Relaxed structures: amorphous Sb19Si14Ag5Se62

A learned potential made each cell by melting and quenching, and DFT then relaxed it at 0 K.

A cell of the glass, with its volume free (5 Ag, 19 Sb, 62 Se and 14 Si atoms), relaxed in r2SCAN+rVV10:
100
Lattice="14.3242 0 0 0 14.3242 0 0 0 14.3242" pbc="T T T"
Se 4.092 8.341 0.134
Se 6.516 11.358 0.13
Se 12.606 5.047 0.402
Si 8.766 11.328 0.428
Sb 12.526 11.371 0.509
Se 8.672 5.092 0.639
Si 2.71 13.649 0.581
Sb 13.926 7.883 0.705
Se 0.698 10.416 0.929
Se 9.415 9.242 1.149
Se 0.479 13.751 1.126
Se 10.671 2.126 1.224
Sb 3.161 3.325 1.266
Si 10.697 4.429 1.496
Ag 7.907 0.559 1.741
Se 9.669 12.936 1.751
Se 4.192 13.714 2.298
Se 0.79 3.065 2.447
Sb 4.38 11.06 2.703
Sb 7.409 8.657 2.844
Si 0.361 0.896 2.903
Se 4.243 5.004 2.927
Se 6.521 2.249 2.985
Se 12.879 8.178 3.034
Se 7.591 5.719 3.119
Sb 11.603 10.465 3.15
Se 12.475 0.634 3.396
Sb 2.317 6.576 3.569
Se 11.141 4.987 3.673
Ag 8.209 13.03 3.885
Se 6.542 10.976 4.188
Si 9.34 6.212 4.448
Se 4.388 7.814 4.609
Se 9.167 8.5 4.738
Se 2.667 11.127 4.661
Se 1.325 0.105 4.815
Se 13.543 11.509 4.768
Si 7.339 1.889 4.982
Si 13.413 13.723 5.085
Ag 5.714 5.487 5.239
Se 9.703 2.209 5.33
Se 1.848 5.002 5.62
Si 3.071 9.242 5.85
Se 0.895 8.516 5.958
Se 10.113 12.207 5.982
Se 7.097 14.209 5.983
Ag 0.997 2.438 6.164
Se 6.644 3.473 6.558
Se 9.421 5.849 6.699
Ag 6.082 11.044 6.812
Se 12.931 2.632 6.934
Se 12.657 0.302 7.148
Si 8.923 3.666 7.08
Se 12.958 5.984 7.118
Si 0.864 6.491 7.058
Sb 9.667 0.202 7.212
Se 3.443 2.242 7.176
Se 3.992 12.939 7.22
Se 11.067 9.185 7.538
Se 4.168 9.315 7.818
Si 10.131 11.124 8.008
Se 0.646 11.44 8.315
Si 4.106 0.558 8.457
Sb 3.941 4.907 8.486
Se 7.904 11.32 8.77
Se 9.505 2.927 9.034
Se 1.768 6.432 9.117
Sb 3.066 11.478 9.203
Sb 12.541 7.303 9.334
Se 6.19 0.941 9.372
Sb 7.343 8.767 9.369
Se 6.312 5.729 9.512
Se 11.301 12.445 9.523
Se 10.087 6.414 9.928
Se 2.851 14.318 10.32
Sb 13.686 10.529 10.393
Se 3.535 3.761 10.795
Se 9.327 8.392 11.009
Se 13.366 5.398 11.139
Se 5.51 9.492 11.092
Sb 6.11 3.809 11.272
Sb 9.43 13.538 11.274
Sb 5.22 13.868 11.364
Se 1.518 9.292 11.584
Se 11.332 0.84 12.071
Se 14.238 12.489 12.077
Sb 11.377 6.001 12.559
Se 9.353 4.111 12.681
Sb 3.561 6.375 12.671
Se 9.84 11.341 12.707
Si 1.313 10.986 13.046
Se 7.943 0.745 13.333
Se 4.933 1.363 13.258
Si 9.855 1.934 13.407
Se 5.767 5.312 13.428
Sb 6.417 8.827 13.446
Se 2.567 1.127 13.512
Se 12.201 9.089 13.504
Se 3.355 11.916 13.521
Se 1.854 5.06 14.161

A cell of the glass, with its volume free (5 Ag, 19 Sb, 62 Se and 14 Si atoms), relaxed in r2SCAN+rVV10:
100
Lattice="14.4427 0 0 0 14.4427 0 0 0 14.4427" pbc="T T T"
Sb 12.212 1.359 0.247
Se 4.519 9.31 0.281
Si 9.245 5.607 0.513
Si 12.339 12.15 0.594
Se 2.145 6.042 0.899
Sb 12.581 4.8 1.019
Se 10.092 11.921 1.002
Sb 4.863 5.946 1.066
Se 7.602 4.155 1.222
Ag 11.361 8.431 1.473
Se 13.24 10.25 1.503
Se 7.849 8.564 1.638
Sb 2.217 9.859 1.554
Se 13.45 13.875 1.573
Se 6.547 12.272 1.666
Si 6.111 10.094 1.779
Se 11.808 2.744 2.393
Se 10.38 6.217 2.374
Se 4.386 3.722 2.514
Se 2.477 12.299 2.546
Si 2.539 4.957 2.843
Se 13.718 7.393 3.494
Se 5.185 9.551 3.774
Se 0.762 3.958 3.89
Se 9.775 10.475 4.005
Sb 0.369 11.938 4.127
Sb 9.085 13.068 4.112
Se 8.741 2.149 4.348
Se 7.061 5.949 4.318
Se 2.924 6.739 4.315
Sb 5.125 12.43 4.254
Se 4.173 0.661 4.661
Si 0.718 6.084 4.71
Se 1.538 9.827 5.197
Ag 7.376 9.945 5.16
Si 14.074 8.569 5.447
Sb 6.809 3.535 5.47
Se 11.072 13.79 5.632
Se 0.735 13.942 5.796
Se 10.506 7.194 5.893
Ag 5.126 7.047 5.961
Se 7.298 12.654 5.97
Si 8.335 6.541 6.165
Si 3.001 13.986 6.179
Se 12.786 10.161 6.311
Se 11.784 3.336 6.446
Sb 10.161 9.7 6.481
Sb 9.904 1.475 6.589
Se 3.834 11.938 6.617
Se 3.695 4.164 6.845
Se 0.072 6.695 6.79
Se 7.232 8.249 7.138
Se 8.249 4.617 7.389
Se 3.551 8.43 7.667
Se 6.415 1.858 8.176
Se 3.056 0.534 8.313
Si 4.238 2.497 8.305
Se 0.449 2.952 8.397
Si 12.653 2.771 8.452
Se 1.715 10.368 8.57
Sb 5.917 13.814 8.874
Se 11.945 0.644 8.962
Sb 3.1 5.571 9.015
Sb 14.309 14.043 9.138
Se 12.755 11.938 9.183
Se 5.554 6.276 9.573
Si 4.754 8.407 9.64
Se 11.444 8.602 9.585
Se 0.586 8.641 9.677
Se 6.027 10.274 9.728
Se 8.403 13.91 9.903
Se 2.194 11.965 10.238
Se 3.719 3.301 10.367
Se 12.088 3.793 10.458
Sb 13.16 10.01 10.893
Sb 0.161 3.329 11.102
Sb 8.241 9.65 11.186
Ag 2.888 0.791 11.305
Se 7.538 2.893 11.543
Sb 11.211 6.756 11.486
Se 3.42 8.312 11.486
Se 5.283 14.188 11.493
Si 7.464 0.601 11.623
Se 0.349 0.707 11.608
Se 10.591 12.242 11.726
Se 13.661 6.831 12.23
Se 7.106 7.539 12.28
Sb 3.635 10.76 12.291
Se 12.591 12.825 12.862
Se 7.312 11.223 13.048
Se 4.855 5.056 13.083
Se 10.406 8.696 13.274
Si 9.118 12.515 13.469
Se 10.706 4.476 13.599
Se 1.381 10.667 13.632
Se 8.484 0.261 13.653
Sb 6.184 2.972 13.758
Ag 13.675 8.764 13.863
Se 14.176 2.962 14.108
Si 8.503 7.652 14.061

A cell of the glass, with its volume free (5 Ag, 19 Sb, 62 Se and 14 Si atoms), relaxed in r2SCAN+rVV10:
100
Lattice="14.4409 0 0 0 14.4409 0 0 0 14.4409" pbc="T T T"
Ag 8.74 1.27 0.302
Se 2.095 9.531 0.315
Sb 5.183 13.179 0.492
Se 8.344 8.722 1.005
Se 13.634 2.828 1.139
Se 6.33 1.518 1.206
Se 2.657 1.261 1.349
Se 12.233 7.783 1.442
Se 7.558 12.572 1.37
Si 11.627 13.252 1.447
Se 7.218 5.438 1.622
Se 10.748 11.119 1.586
Sb 4.203 9.082 1.904
Se 2.105 5.12 1.958
Si 1.301 3.006 2.051
Se 13.699 13.586 2.312
Se 10.432 0.499 2.469
Sb 11.069 5.725 2.46
Si 7.874 7.319 2.795
Si 12.124 9.645 2.821
Se 14.231 10.447 2.812
Se 4.507 11.433 3.11
Sb 7.333 0.23 3.175
Sb 12.843 1.439 3.233
Ag 7.326 10.738 3.162
Se 2.43 8.097 3.585
Se 5.146 4.119 4.04
Se 6.418 8.454 4.082
Se 9.514 6.777 4.231
Se 1.353 2.451 4.282
Se 12.521 4.722 4.406
Se 4.957 0.148 4.484
Sb 2.538 4.798 4.601
Se 1.402 12.893 4.693
Se 11.518 9.417 4.94
Si 3.046 11.514 4.939
Se 14.128 6.293 5.1
Ag 5.294 6.363 5.307
Sb 13.834 10.859 5.346
Se 8.259 2.02 5.555
Se 2.77 9.303 5.579
Se 12.376 13.048 5.631
Se 7.912 12.645 5.865
Sb 5.734 2.822 6.235
Si 5.758 13.413 6.255
Si 8.327 0.258 7.04
Se 4.102 12.063 6.976
Se 2.918 4.072 7.31
Se 7.369 4.599 7.349
Si 13.694 5.912 7.328
Sb 6.233 9.576 7.254
Se 0.981 0.779 7.573
Se 8.729 8.963 7.633
Se 13.456 3.662 7.705
Se 4.742 7.371 7.665
Se 11.744 6.841 8.013
Si 1.158 2.973 8.146
Sb 12.797 13.11 8.146
Se 6.311 0.149 8.18
Se 10.146 0.336 8.306
Se 0.932 6.977 8.418
Se 0.801 11.844 8.528
Si 6.161 5.914 8.7
Se 11.767 10.761 8.684
Sb 8.591 10.964 9.304
Sb 13.356 8.033 9.699
Se 6.059 10.48 9.675
Sb 1.773 13.938 9.735
Se 7.757 6.757 10.14
Se 4.74 4.914 10.232
Se 1.732 3.474 10.308
Se 9.497 3.641 10.266
Ag 0.842 10.293 10.662
Sb 6.612 1.867 11.111
Sb 10.528 1.395 11.172
Se 3.072 8.991 11.225
Sb 11.394 11.671 11.184
Se 14.041 14.427 11.226
Sb 14.025 3.839 11.621
Si 6.328 5.754 11.592
Se 9.526 9.946 11.572
Se 13.354 6.416 11.828
Se 8.337 0.2 12.032
Se 4.855 0.325 12.323
Ag 1.192 7.583 12.269
Si 9.287 4.219 12.463
Se 13.351 10.525 12.495
Se 2.435 12.483 12.478
Se 7.001 3.867 12.976
Si 3.264 10.417 13
Se 9.596 6.385 13.099
Sb 2.604 1.563 13.208
Se 3.499 3.984 13.2
Se 5.757 7.271 13.174
Sb 14.223 12.904 13.363
Se 10.63 2.785 13.557
Se 1.263 4.644 13.59
Se 5.453 10.879 13.572
Se 11.522 13.703 13.648
Si 7.693 6.854 14.349

A cell of the glass, with its volume free (5 Ag, 19 Sb, 62 Se and 14 Si atoms), relaxed in r2SCAN+rVV10:
100
Lattice="14.3987 0 0 0 14.3987 0 0 0 14.3987" pbc="T T T"
Sb 13.192 11.552 0.108
Se 3.339 4.5 0.228
Si 8.011 8.339 0.247
Sb 2.352 13.282 0.28
Se 5.922 1.658 0.5
Si 13.929 6.228 0.475
Si 5.642 11.388 0.492
Si 3.659 2.31 0.585
Se 9.698 9.804 0.692
Sb 10.865 3.731 0.785
Sb 10.234 14.278 0.848
Se 5.939 9.056 0.868
Se 12.232 1.541 1.179
Se 8.508 6.413 1.404
Se 12.341 7.586 1.425
Si 6.973 3.415 1.516
Se 8.894 2.605 2.41
Se 0.089 5.101 2.395
Se 5.279 12.195 2.527
Se 2.745 1.718 2.556
Se 1.86 8.592 2.566
Se 0.791 10.627 2.727
Se 10.662 12.45 2.706
Ag 5.198 0.392 2.862
Ag 3.02 4.394 2.958
Se 5.891 4.596 3.121
Si 0.733 6.867 3.733
Sb 7.472 10.03 3.681
Se 13.976 14.116 3.837
Se 9.426 8.227 4.311
Se 5.513 8.494 4.339
Si 11.842 13.513 4.316
Ag 13.358 10.152 4.449
Sb 13.082 2.132 4.529
Se 2.631 6.241 4.722
Se 13.192 7.559 4.768
Sb 7.386 3.685 5.066
Se 10.842 0.948 5.186
Se 6.076 1.359 5.175
Sb 4.017 2.868 5.811
Se 11.878 11.756 5.844
Se 2.768 14.07 6.044
Se 7.368 11.002 6.117
Se 8.493 7.134 6.188
Se 2.156 11.762 6.397
Se 5.562 4.834 6.578
Se 11.258 4.415 6.716
Sb 6.362 8.711 6.789
Se 14.212 2.003 6.877
Se 1.539 8.847 6.887
Se 0.588 5.308 7.218
Sb 13.726 7.548 7.395
Sb 13.566 13.122 7.499
Si 13.228 3.937 7.686
Se 8.362 1.442 7.904
Sb 9.654 12.623 7.908
Si 3.686 0.049 8.097
Ag 10.377 6.474 8.073
Se 5.64 13.245 8.215
Se 3.828 2.28 8.392
Se 10.398 10.202 8.427
Se 3.573 6.562 8.623
Si 1.84 11.684 8.72
Si 2.304 8.405 9.002
Se 11.681 13.824 9.142
Se 14.072 11.183 9.188
Si 7.113 0.285 9.309
Se 7.086 6.535 9.423
Sb 10.86 2.401 9.54
Sb 6.651 3.579 9.573
Se 3.362 10.304 9.704
Se 2.164 13.745 9.655
Se 13.116 3.796 9.936
Se 6.897 9.863 10.156
Se 0.527 7.94 10.336
Si 5.066 6.431 10.394
Se 10.908 7.638 10.35
Se 8.548 13.189 10.381
Sb 9.496 9.877 10.828
Se 9.08 4.087 10.885
Se 6.244 1.33 11.073
Sb 6.195 12.039 11.299
Se 4.931 4.382 11.358
Se 11.313 1.364 11.909
Sb 1.988 6.305 11.93
Se 4.169 7.784 12.028
Se 7.985 7.693 12.471
Sb 10.312 6.51 12.645
Se 12.742 9.705 12.713
Sb 9.241 2.496 12.991
Se 0.449 12.811 12.991
Se 2.75 1.092 13.249
Se 13.251 4.657 13.401
Se 11.203 12.784 13.387
Se 3.785 11.378 13.52
Se 7.383 12.217 13.665
Ag 1.068 3.389 13.814
Si 11.31 8.525 14.022
Se 1.198 7.581 14.053
Se 7.333 4.937 14.243

A cell of the glass, with its volume free (5 Ag, 19 Sb, 62 Se and 14 Si atoms), relaxed in r2SCAN+rVV10:
100
Lattice="14.3637 0 0 0 14.3637 0 0 0 14.3637" pbc="T T T"
Se 12.386 0.843 0.153
Se 1.762 0.06 0.273
Si 14.022 13.586 0.393
Se 8.223 14.289 0.447
Si 0.098 5.427 0.682
Se 5.455 12.057 0.898
Se 10.772 8.53 1.012
Se 12.302 4.687 1.132
Si 5.769 3.511 1.345
Sb 8.963 10.357 1.341
Se 6.047 5.74 1.414
Sb 11.002 13.647 1.799
Se 2.167 10.343 1.87
Sb 9.487 6.507 1.995
Sb 4.741 9.805 2.027
Se 3.643 3.06 2.081
Ag 13.116 2.348 2.224
Se 13.44 12.637 2.348
Se 1.055 6.44 2.513
Se 6.993 2.398 2.927
Se 11.755 5.729 3.22
Sb 6.213 13.022 3.17
Se 10.681 1.716 3.532
Se 7.969 8.013 3.5
Si 4.852 2.214 3.831
Se 0.786 2.546 3.801
Si 1.376 4.765 4.027
Sb 6.593 5.838 4.035
Se 4.222 0.093 4.261
Se 5.363 10.949 4.399
Se 4.402 7.124 4.58
Se 9.368 12.577 4.634
Ag 10.156 3.899 4.663
Se 10.909 9.357 4.917
Sb 14.357 10.567 5.04
Si 3.262 5.299 5.353
Se 14.117 4.02 5.457
Sb 10.011 0.543 5.756
Se 4.577 3.434 5.795
Se 2.06 11.959 5.933
Se 9.088 5.601 6.143
Sb 11.24 6.993 6.115
Se 12.961 12.545 6.084
Se 7.561 1.469 6.155
Sb 6.589 13.394 6.56
Sb 10.116 11.089 6.682
Se 0.02 8.816 6.98
Se 2.147 6.065 7.195
Se 4.355 9.316 7.195
Se 0.99 0.869 7.318
Si 0.531 12.987 7.261
Se 7.825 9.982 7.405
Se 13.058 1.42 7.853
Se 4.426 13.576 8.023
Se 5.627 6.121 8.195
Si 3.718 7.396 8.294
Se 10.564 7.933 8.432
Se 13.248 5.186 8.534
Se 8.356 13.397 8.521
Sb 12.924 10.168 8.616
Sb 3.813 11.197 8.983
Se 10.448 2.52 9.167
Si 7.901 11.293 9.275
Se 0.337 12.021 9.332
Si 12.636 3.107 9.364
Si 12.071 6.816 9.718
Se 4.893 2.245 9.786
Se 7.872 4.095 10.01
Se 2.917 7.885 10.335
Se 7.773 7.889 10.341
Se 1.845 4.138 10.443
Sb 5.381 4.749 10.36
Se 5.998 11.134 10.526
Se 13.444 8.447 10.552
Se 1.781 0.175 10.734
Se 9.61 11.159 10.834
Si 8.666 5.894 11.098
Ag 5.318 8.616 11.3
Se 7.644 0.264 11.497
Sb 10.967 1.292 11.473
Se 13.187 2.722 11.522
Se 10.966 5.837 11.459
Sb 3.083 2.193 11.661
Sb 9.271 8.674 12.396
Sb 2.266 5.643 12.532
Se 3.306 11.727 12.496
Si 1.681 13.268 12.636
Ag 8.893 12.84 12.784
Ag 5.525 6.216 12.851
Se 13.974 12.276 12.878
Se 9.774 2.934 13.133
Si 7.951 1.601 13.294
Se 8.144 6.106 13.286
Se 0.065 6.932 13.341
Se 5.984 2.786 13.548
Sb 1.999 9.749 13.695
Se 7.393 9.858 13.722
Se 4.215 8.418 13.77
Se 1.224 3.695 14.207
Se 10.718 11.713 14.206

A cell of the glass, with its volume free (5 Ag, 19 Sb, 62 Se and 14 Si atoms), relaxed in r2SCAN+rVV10:
100
Lattice="14.2053 0 0 0 14.2053 0 0 0 14.2053" pbc="T T T"
Se 3.337 0.998 0.113
Sb 6.179 5.975 0.227
Se 7.223 9.596 0.174
Se 9.691 7.021 0.509
Se 1.861 6.356 0.898
Se 8.566 0.718 1.044
Sb 11.481 1.662 1.09
Se 13.979 2.631 1.255
Se 13.567 13.027 1.288
Se 13.348 9.023 1.736
Se 4.607 4.517 1.848
Se 10.509 3.971 1.905
Sb 2.094 8.704 2.039
Sb 7.959 3.398 2.215
Se 6.721 12.041 2.356
Ag 11.444 7.509 2.48
Sb 1.41 14.06 2.624
Se 3.112 11.999 2.742
Se 4.77 8.359 2.816
Se 7.494 6.162 2.925
Se 10.6 11.763 2.978
Si 12.383 13.19 3.237
Si 5.227 6.181 3.269
Sb 8.688 13.665 3.357
Se 5.072 1.014 3.512
Si 5.043 12.983 3.551
Se 11.35 0.926 3.807
Se 1.182 8.114 4.393
Se 1.573 3.05 4.489
Ag 0.897 10.674 4.704
Se 14.188 13.105 4.69
Se 10.402 6.935 4.782
Se 8.281 9.572 4.86
Ag 7.166 1.283 5.044
Se 12.097 5.237 5.07
Se 8.472 3.476 5.408
Se 4.457 5.703 5.393
Sb 10.799 9.451 5.531
Se 5.398 12.015 5.673
Se 13.89 2.498 5.789
Sb 3.589 2.397 6.049
Sb 3.582 8.439 6.013
Sb 7.034 6.082 6.455
Se 2.687 0.022 6.63
Sb 0.014 5.984 6.551
Sb 10.353 3.461 7.138
Se 12.733 11.701 7.085
Sb 7.626 10.55 7.195
Se 2.141 10.702 7.209
Se 13.215 8.24 7.316
Se 9.241 12.99 7.281
Si 4.785 13.59 7.256
Se 6.114 1.21 7.563
Se 5.994 8.259 7.659
Si 0.301 3.058 7.974
Se 9.658 5.861 8.05
Se 2.483 3.541 8.188
Se 2.439 7.301 8.185
Si 0.973 9.07 8.234
Se 10.012 9.533 8.192
Si 10.824 11.785 8.291
Se 6.135 4.742 8.539
Se 13.327 4.821 8.736
Se 13.564 1.302 9.164
Se 5.185 12.455 9.173
Sb 14.016 12.256 9.304
Se 9.168 2.664 9.521
Si 8.249 4.737 9.485
Sb 7.214 14.171 9.771
Ag 5.605 6.929 10.26
Se 0.249 9.825 10.275
Se 11.586 12.454 10.331
Se 2.988 0.905 10.426
Se 6.165 9.582 10.686
Si 0.808 1.383 10.913
Se 11.726 6.902 11.047
Sb 3.642 10.274 11.112
Se 8.075 6.059 11.282
Se 1.121 6.822 11.44
Se 9.559 9.511 11.597
Se 6.204 1.441 11.717
Se 0.939 3.488 11.845
Se 8.025 12.586 12.244
Se 4.333 5.52 12.278
Si 7.57 10.33 12.311
Se 0.387 13.851 12.341
Se 11.687 2.379 12.501
Si 2.705 14.096 12.464
Si 13.347 7.124 12.575
Sb 10.369 5.335 12.755
Se 3.903 12.197 12.908
Ag 3.469 3.223 13.067
Si 2.696 6.936 13.087
Si 13.455 3.384 13.391
Se 3.595 8.991 13.407
Se 13.1 9.223 13.587
Sb 6.288 13.967 13.745
Se 7.515 3.853 13.862
Se 12.931 5.545 14.185
Sb 9.941 9.523 14.178
